Relaxed crystal structures

FeF2 (P42/mnm), relaxed in HSEsol:
{"group": "P4_2/mnm", "cell": {"a": 4.659, "c": 3.276}, "sites": [["Fe", "2a", 0, 0, 0], ["F", "4f", 0.3001, 0.3001, 0]]}

Ga2TcCl6 (Fm-3m), relaxed in r2SCAN:
{"group": "Fm-3m", "cell": {"a": 9.673}, "sites": [["Ga", "8c", 0.25, 0.25, 0.25], ["Tc", "4a", 0, 0, 0], ["Cl", "24e", 0.2431, 0, 0]]}

BaFeF4 (Cmc21), relaxed in r2SCAN:
{"group": "Cmc2_1", "cell": {"a": 4.303, "b": 14.834, "c": 5.686}, "sites": [["Ba", "4a", 0, 0.1495, 0], ["Fe", "4a", 0, 0.4118, 0.0324], ["F", "4a", 0, 0.0828, 0.5345], ["F", "4a", 0, 0.3027, 0.2371], ["F", "4a", 0, 0.3237, 0.761], ["F", "4a", 0, 0.4687, 0.3857]]}

BaFeF4 (Cmc21), relaxed in HSEsol:
{"group": "Cmc2_1", "cell": {"a": 4.229, "b": 14.852, "c": 5.673}, "sites": [["Ba", "4a", 0, 0.1524, 0], ["Fe", "4a", 0, 0.4132, 0.039], ["F", "4a", 0, 0.084, 0.5456], ["F", "4a", 0, 0.3024, 0.2396], ["F", "4a", 0, 0.3266, 0.7659], ["F", "4a", 0, 0.4678, 0.3891]]}

Al2TcCl6 (Fm-3m), relaxed in r2SCAN:
{"group": "Fm-3m", "cell": {"a": 9.722}, "sites": [["Al", "8c", 0.25, 0.25, 0.25], ["Tc", "4a", 0, 0, 0], ["Cl", "24e", 0.242, 0, 0]]}
